Relaxed surfaces of TiO2 (I4/m)

Miller indices refer to the conventional cell with roughly a = 10.2 Å, c = 3.0 Å. A slab's termination, or an adsorbate's site, needn't be the most stable one. Unless it was free, the lattice is the bulk crystal's, which may come from another functional.

A (110) slab (16 O and 8 Ti atoms), relaxed in r2SCAN:
24
Lattice="2.9594 0 0 1.4797 7.2096 0 0 0 28.3563" pbc="T T F"
O 2.959 4.538 7.356
Ti 1.48 4.034 8.31
O 2.959 2.747 9.021
O 1.48 0.421 9.611
O 1.48 5.174 9.732
Ti 2.959 1.419 10.275
Ti 2.959 5.983 10.889
O 1.48 2.218 11.401
O 1.48 6.905 11.593
O 2.959 4.544 12.081
Ti 1.48 3.397 12.846
O 2.959 2.643 13.768
O 1.48 4.567 14.589
Ti 2.959 3.813 15.51
O 1.48 2.665 16.275
O 2.959 0.304 16.764
O 2.959 4.992 16.955
Ti 1.48 1.227 17.467
Ti 1.48 5.791 18.082
O 2.959 2.035 18.625
O 2.959 6.788 18.746
O 1.48 4.463 19.335
Ti 2.959 3.176 20.046
O 1.48 2.672 21

A (211) slab (40 O and 20 Ti atoms), relaxed in r2SCAN:
60
Lattice="7.3599 0 0 -0.8925 8.4195 0 0 0 27.0063" pbc="T T F"
O 0.649 1.475 7.267
O 4.487 5.416 7.54
O 5.38 2.708 7.967
O 2.309 7.958 8.023
O 5.026 8.311 8.044
Ti 2.077 0.995 8.235
Ti 3.821 6.952 8.345
Ti 6.629 1.465 8.531
Ti 4.174 3.921 8.553
O 2.768 2.571 8.948
O 2.702 5.316 9.227
O 1.016 0.793 9.677
O 0.022 3.14 9.814
O 4.244 7.074 10.196
O 4.766 4.208 10.32
O 5.576 1.397 10.461
Ti 1.596 2.381 10.742
Ti 3.239 5.441 10.895
Ti 4.426 0.109 11.201
Ti 6.169 3.103 11.154
O 3.014 1.34 11.585
O 2.131 4.034 11.584
O 2.271 6.92 11.711
O 0.38 2.29 12.159
O 6.722 4.615 12.31
O 4.844 0.071 12.921
O 4.942 2.908 12.939
O 4.135 5.62 12.885
Ti 0.978 3.804 13.295
Ti 3.709 1.655 13.504
Ti 2.758 6.765 13.502
Ti 5.49 4.616 13.711
O 2.332 2.8 14.122
O 1.525 5.512 14.067
O 1.623 8.348 14.086
O -0.255 3.804 14.697
O 6.088 6.129 14.847
O 4.197 1.5 15.295
O 4.337 4.385 15.422
O 3.453 7.08 15.421
Ti 2.041 8.311 15.805
Ti 0.298 5.316 15.852
Ti 3.228 2.978 16.111
Ti 4.871 6.038 16.265
O 0.891 7.023 16.545
O 1.701 4.211 16.686
O 2.224 1.346 16.81
O 6.446 5.279 17.192
O 5.451 7.627 17.33
O 3.765 3.103 17.779
O 3.699 5.848 18.059
Ti 2.294 4.498 18.453
Ti -0.161 6.954 18.476
Ti 2.646 1.467 18.661
Ti 4.391 7.424 18.771
O 1.441 0.109 18.962
O 4.158 0.461 18.984
O 1.088 5.711 19.039
O 1.981 3.003 19.466
O 5.818 6.945 19.739

A (120) slab (40 O and 20 Ti atoms), relaxed in r2SCAN:
60
Lattice="2.9594 0 0 0 22.7988 0 0 0 29.3206" pbc="T T F"
O 0 6.163 7.301
Ti 1.48 5.411 8.072
O 1.48 1.522 8.432
O 0 3.964 8.361
Ti 0 2.327 9.15
O 1.48 13.085 9.447
O 1.48 6.108 9.754
Ti 0 12.342 10.231
O 0 8.509 10.396
O 1.48 2.709 10.579
O 1.48 10.913 10.564
Ti 0 6.535 11.106
Ti 1.48 9.251 11.337
O 0 4.811 11.804
O 0 13.08 11.903
O 0 20.12 11.935
O 1.48 7.205 12.053
Ti 1.48 3.488 12.227
O 1.48 15.49 12.609
O 0 9.666 12.653
Ti 1.48 19.333 12.674
O 0 17.878 12.915
O 0 2.559 12.983
Ti 1.48 13.444 13.263
Ti 0 16.167 13.564
O 1.48 11.73 13.928
O 0 14.12 14.219
O 1.48 4.234 14.267
Ti 0 10.39 14.377
O 1.48 19.956 14.386
Ti 0 3.289 14.944
O 1.48 16.522 14.934
O 1.48 9.446 15.054
O 0 22.359 15.102
O 1.48 1.949 15.393
Ti 0 20.311 15.756
Ti 1.48 0.235 16.058
O 0 11.12 16.338
O 0 18.6 16.406
Ti 1.48 17.145 16.647
O 0 4.013 16.667
O 1.48 20.988 16.712
Ti 1.48 10.192 17.094
O 1.48 6.474 17.268
O 0 0.599 17.418
O 0 16.358 17.386
O 0 8.868 17.517
Ti 1.48 4.428 17.983
Ti 0 7.144 18.214
O 1.48 10.971 18.741
O 1.48 2.766 18.757
O 0 5.17 18.925
Ti 0 1.337 19.09
O 1.48 7.571 19.567
O 1.48 0.594 19.874
Ti 0 11.352 20.171
O 1.48 12.157 20.889
O 0 9.716 20.96
Ti 1.48 8.268 21.248
O 0 7.516 22.02

A (210) slab (40 O and 20 Ti atoms), relaxed in r2SCAN:
60
Lattice="2.9594 0 0 0 22.7988 0 0 0 30.5502" pbc="T T F"
O 0 2.235 7.404
Ti 1.48 2.088 8.472
O 1.48 3.655 9.393
O 0 1.11 9.583
O 1.48 18.083 9.585
Ti 0 4.695 10.439
O 1.48 5.754 10.641
Ti 0 17.915 10.653
O 1.48 21.821 10.781
Ti 0 0.162 11.14
O 0 19.472 11.612
O 1.48 16.925 11.736
O 0 3.673 11.946
O 1.48 1.247 12.011
O 0 11.122 11.975
Ti 1.48 20.585 12.475
O 0 21.673 12.884
Ti 1.48 10.984 13.045
O 0 14.871 12.998
Ti 1.48 2.787 13.051
Ti 1.48 15.998 13.32
O 1.48 12.555 13.968
O 1.48 19.566 14.041
O 0 2.373 14.136
O 0 10.017 14.158
O 0 17.138 14.153
O 1.48 4.471 14.298
Ti 0 13.694 14.807
O 1.48 14.823 15.119
Ti 0 18.702 15.117
Ti 0 4.097 15.434
O 1.48 7.976 15.431
Ti 0 9.104 15.743
O 1.48 18.328 16.253
O 0 5.66 16.397
O 0 12.782 16.392
O 0 20.426 16.414
O 1.48 3.233 16.509
O 1.48 10.244 16.582
Ti 1.48 6.801 17.231
Ti 1.48 11.815 17.506
Ti 1.48 20.012 17.499
O 0 7.928 17.552
O 0 1.126 17.666
Ti 1.48 2.214 18.075
O 1.48 21.552 18.54
O 0 11.676 18.576
O 0 19.125 18.605
O 1.48 5.873 18.814
O 0 3.327 18.939
Ti 0 22.637 19.41
O 1.48 0.978 19.769
Ti 0 4.884 19.898
O 1.48 17.045 19.909
Ti 0 18.104 20.111
O 1.48 4.715 20.965
O 0 21.689 20.968
O 1.48 19.144 21.158
Ti 1.48 20.711 22.078
O 0 20.563 23.146

A (121) slab (40 O and 20 Ti atoms), relaxed in r2SCAN:
60
Lattice="7.3599 0 0 0.8925 8.4195 0 0 0 26.7176" pbc="T T F"
O 4.093 6.072 7.323
O 4.436 0.319 7.434
O 4.517 3.207 7.36
O 7.253 1.187 7.686
Ti 5.485 1.729 7.931
Ti 3.688 4.533 8.262
Ti 4.16 7.628 8.302
O 6.754 3.368 8.65
O 2.115 3.588 8.654
Ti 1.026 2.117 8.811
O 2.384 0.778 9.213
O 2.805 6.356 9.421
O 5.072 1.732 9.804
O 4.656 4.595 9.914
O 5.087 7.457 9.872
Ti 6.14 3.374 10.286
O 0.476 2.247 10.606
Ti 3.657 0.755 10.777
Ti 3.79 6.164 10.829
O 7.322 4.693 11.096
Ti 1.535 3.545 11.575
O 2.998 2.301 11.703
O 3.468 7.854 11.818
O 2.648 5.068 11.93
O 4.759 0.6 12.36
O 5.583 3.301 12.355
O 5.272 6.146 12.473
Ti 6.531 4.905 12.81
O 0.968 3.666 13.241
Ti 4.379 2.216 13.293
Ti 4.468 7.701 13.425
O 7.88 6.251 13.477
Ti 2.317 5.011 13.908
O 3.576 3.771 14.245
O 3.196 0.897 14.357
O 3.265 6.615 14.362
O 6.199 4.849 14.788
O 5.379 2.062 14.899
O 5.85 7.615 15.014
Ti 7.313 6.371 15.143
O 1.525 5.224 15.621
Ti 4.298 0.742 15.94
Ti 5.058 3.753 15.888
O 1.012 7.67 16.111
Ti 2.707 6.543 16.432
O 3.76 2.46 16.846
O 4.191 5.322 16.804
O 3.776 8.185 16.913
O 6.042 3.56 17.297
O 5.571 0.719 17.504
Ti 7.822 7.8 17.907
O 6.732 6.329 18.063
O 2.094 6.549 18.067
Ti 4.688 2.288 18.416
Ti 5.159 5.383 18.456
Ti 3.363 8.187 18.787
O 0.702 0.31 19.031
O 3.519 1.178 19.284
O 4.754 3.845 19.395
O 4.33 6.71 19.357

A (130) slab (32 O and 16 Ti atoms), relaxed in r2SCAN:
48
Lattice="2.9594 0 0 1.4797 16.1212 0 0 0 29.2694" pbc="T T F"
O 2.959 6.93 7.265
O 1.48 2.17 7.657
Ti 1.48 6.066 7.908
O 2.959 4.592 7.966
Ti 2.959 2.852 8.491
O 1.48 6.489 9.679
O 1.48 3.007 9.963
O 1.48 13.431 10.45
O 2.959 8.762 10.681
Ti 2.959 6.701 11.081
Ti 2.959 12.573 11.108
O 1.48 11.111 11.215
O 2.959 4.891 11.503
Ti 1.48 3.517 11.713
Ti 1.48 9.349 11.725
O 1.48 7.219 12.119
O 2.959 2.481 12.312
O 2.959 13.039 12.876
O 2.959 9.558 13.09
O 1.48 3.932 13.843
O 1.48 15.305 13.945
Ti 1.48 13.193 14.274
Ti 2.959 2.893 14.364
O 1.48 1.5 14.597
O 1.48 11.397 14.672
Ti 2.959 10.004 14.906
Ti 2.959 15.825 14.996
O 2.959 13.713 15.324
O 1.48 8.965 15.426
O 2.959 3.339 16.18
O 1.48 15.979 16.394
O 2.959 10.416 16.957
O 1.48 5.678 17.151
Ti 1.48 3.548 17.544
Ti 1.48 9.38 17.557
O 2.959 8.006 17.766
O 1.48 1.786 18.054
Ti 2.959 0.324 18.161
Ti 2.959 6.196 18.189
O 2.959 4.135 18.588
O 2.959 15.587 18.819
O 1.48 9.89 19.306
O 1.48 6.408 19.591
Ti 2.959 10.045 20.778
O 2.959 8.305 21.303
Ti 1.48 6.831 21.361
O 1.48 10.727 21.613
O 2.959 5.967 22.005

A (150) slab (48 O and 24 Ti atoms), relaxed in r2SCAN:
72
Lattice="2.9594 0 0 1.4797 25.9947 0 0 0 29.8916" pbc="T T F"
O 2.959 6.52 7.537
O 1.48 11.296 7.671
O 1.48 8.894 8.111
Ti 2.959 10.367 8.216
Ti 1.48 7.107 8.441
O 1.48 22.81 9.436
O 1.48 1.582 9.785
O 2.959 7.1 9.921
O 2.959 10.594 10.022
O 2.959 25.157 10.113
Ti 2.959 0.624 10.282
Ti 2.959 23.354 10.368
O 1.48 12.743 11.272
Ti 1.48 10.649 11.439
O 2.959 17.41 11.576
Ti 2.959 7.414 11.716
O 1.48 8.803 11.659
O 1.48 23.278 11.843
O 2.959 0.763 12.099
O 2.959 15.018 12.072
Ti 1.48 16.484 12.133
O 1.48 6.319 12.197
Ti 2.959 13.209 12.375
O 2.959 11.048 12.528
O 1.48 2.869 13.438
Ti 1.48 0.728 13.512
Ti 1.48 23.476 13.66
O 2.959 24.895 13.657
O 1.48 13.26 13.755
O 2.959 7.591 13.881
O 1.48 16.748 13.942
O 2.959 22.382 14.079
Ti 1.48 6.5 14.282
O 2.959 5.09 14.358
Ti 2.959 3.26 14.542
O 2.959 1.118 14.616
Ti 2.959 16.736 15.349
O 2.959 18.878 15.275
O 2.959 14.906 15.534
Ti 1.48 13.496 15.609
O 1.48 23.609 15.812
O 1.48 3.248 15.95
O 2.959 12.405 16.01
O 1.48 6.736 16.137
O 1.48 21.095 16.235
Ti 2.959 22.515 16.231
Ti 1.48 19.268 16.38
O 1.48 17.127 16.453
O 2.959 8.948 17.364
Ti 2.959 6.787 17.516
O 1.48 13.677 17.694
Ti 1.48 3.512 17.758
O 2.959 4.978 17.82
O 2.959 19.233 17.792
O 2.959 22.713 18.049
O 1.48 11.193 18.232
Ti 2.959 12.582 18.175
O 2.959 2.585 18.315
Ti 1.48 9.347 18.452
O 1.48 7.253 18.62
Ti 1.48 22.637 19.524
Ti 2.959 19.372 19.609
O 1.48 20.833 19.779
O 2.959 9.402 19.869
O 2.959 12.896 19.97
O 1.48 18.414 20.107
O 2.959 23.181 20.455
Ti 1.48 12.889 21.45
Ti 2.959 9.629 21.676
O 1.48 11.102 21.781
O 1.48 8.7 22.221
O 2.959 13.476 22.354

A (310) slab (32 O and 16 Ti atoms), relaxed in r2SCAN:
48
Lattice="2.9594 0 0 1.4797 16.1212 0 0 0 31.0083" pbc="T T F"
O 2.959 1.019 7.394
Ti 1.48 1.037 8.472
O 1.48 2.726 9.142
O 2.959 0.239 9.718
Ti 2.959 3.91 10.022
O 1.48 4.988 10.063
O 2.959 10.586 10.596
O 2.959 14.474 11.212
Ti 1.48 15.654 11.4
O 2.959 3.124 11.663
Ti 1.48 10.583 11.676
O 1.48 0.736 12.099
O 1.48 12.271 12.381
Ti 1.48 2.417 12.891
O 2.959 9.775 12.901
Ti 2.959 13.5 13.069
O 1.48 14.637 13.313
O 1.48 4.275 13.861
O 2.959 2.177 14.028
O 1.48 7.929 14.452
Ti 2.959 9.093 14.605
O 2.959 12.725 14.77
Ti 2.959 4.082 15.042
O 1.48 10.344 15.26
O 2.959 5.778 15.748
Ti 1.48 12.039 15.967
O 1.48 3.396 16.239
Ti 1.48 7.028 16.403
O 2.959 8.192 16.556
O 1.48 13.944 16.98
O 2.959 11.847 17.147
O 2.959 1.485 17.695
Ti 1.48 2.622 17.939
O 1.48 6.346 18.107
Ti 2.959 13.704 18.117
O 2.959 3.85 18.627
O 2.959 15.385 18.909
Ti 2.959 5.538 19.332
O 1.48 12.997 19.345
Ti 2.959 0.467 19.609
O 1.48 1.647 19.796
O 1.48 5.536 20.413
O 2.959 11.134 20.945
Ti 1.48 12.211 20.987
O 1.48 15.882 21.29
O 2.959 13.395 21.866
Ti 2.959 15.085 22.536
O 1.48 15.102 23.615

A (510) slab (48 O and 24 Ti atoms), relaxed in r2SCAN:
72
Lattice="2.9594 0 0 1.4797 25.9947 0 0 0 31.1403" pbc="T T F"
O 2.959 0.01 7.401
Ti 1.48 0.163 8.469
O 1.48 1.923 8.922
O 2.959 9.85 9.399
Ti 2.959 3.207 9.648
O 1.48 4.281 9.556
O 1.48 25.524 9.805
Ti 1.48 10.017 10.466
O 1.48 11.788 10.888
O 2.959 2.63 11.374
O 2.959 19.904 11.374
O 1.48 14.16 11.458
O 2.959 23.836 11.518
Ti 2.959 13.087 11.577
Ti 1.48 25.03 11.561
O 2.959 9.409 11.811
O 1.48 0.315 12.107
Ti 1.48 20.031 12.447
Ti 1.48 2.083 12.682
O 1.48 21.792 12.944
O 2.959 12.562 13.322
O 1.48 4.048 13.413
Ti 2.959 23.094 13.48
O 1.48 7.76 13.564
Ti 2.959 8.932 13.576
O 1.48 24.252 13.585
O 2.959 1.986 13.839
O 2.959 19.378 13.761
O 1.48 10.255 14.089
Ti 2.959 4.004 14.608
Ti 1.48 12.009 14.623
O 2.959 5.772 15.103
O 1.48 14.031 15.349
O 2.959 22.527 15.261
O 1.48 17.73 15.517
Ti 2.959 18.903 15.533
Ti 1.48 7.092 15.608
O 2.959 8.265 15.623
O 2.959 11.964 15.791
O 1.48 3.468 15.88
O 1.48 20.222 16.037
Ti 2.959 13.986 16.517
Ti 1.48 21.991 16.532
O 2.959 15.74 17.051
O 1.48 24.008 17.302
O 1.48 6.617 17.38
O 2.959 1.743 17.556
Ti 1.48 17.063 17.564
O 2.959 18.235 17.576
Ti 1.48 2.901 17.66
O 2.959 21.947 17.728
O 1.48 13.433 17.818
O 2.959 4.203 18.196
Ti 2.959 23.912 18.459
Ti 2.959 5.963 18.694
O 2.959 25.679 19.033
O 1.48 16.586 19.33
Ti 2.959 0.965 19.579
O 1.48 2.159 19.622
Ti 1.48 12.907 19.564
O 2.959 11.834 19.683
O 1.48 6.091 19.766
O 1.48 23.365 19.766
O 2.959 14.207 20.252
Ti 2.959 15.978 20.674
O 2.959 0.471 21.335
Ti 1.48 22.788 21.493
O 2.959 21.714 21.584
O 1.48 16.144 21.741
O 2.959 24.072 22.219
Ti 2.959 25.832 22.672
O 1.48 25.985 23.739

A (100) slab (16 O and 8 Ti atoms), relaxed in r2SCAN:
24
Lattice="2.9594 0 0 0 10.1959 0 0 0 25.7312" pbc="T T F"
O 0 8.475 7.422
Ti 1.48 8.845 8.436
O 1.48 0.468 8.506
O 1.48 2.905 8.626
Ti 0 1.873 8.941
O 0 8.509 9.874
O 0 1.677 10.752
Ti 0 8.365 11.696
O 1.48 7.211 11.899
O 1.48 9.761 11.958
Ti 1.48 1.39 12.136
O 1.48 3.518 12.442
O 0 1.58 13.289
Ti 0 3.708 13.595
O 0 5.533 13.773
O 0 8.083 13.832
Ti 1.48 6.929 14.035
O 1.48 3.421 14.979
O 1.48 6.785 15.858
Ti 1.48 3.225 16.791
O 0 2.193 17.105
O 0 4.63 17.225
Ti 0 6.449 17.295
O 1.48 6.819 18.309
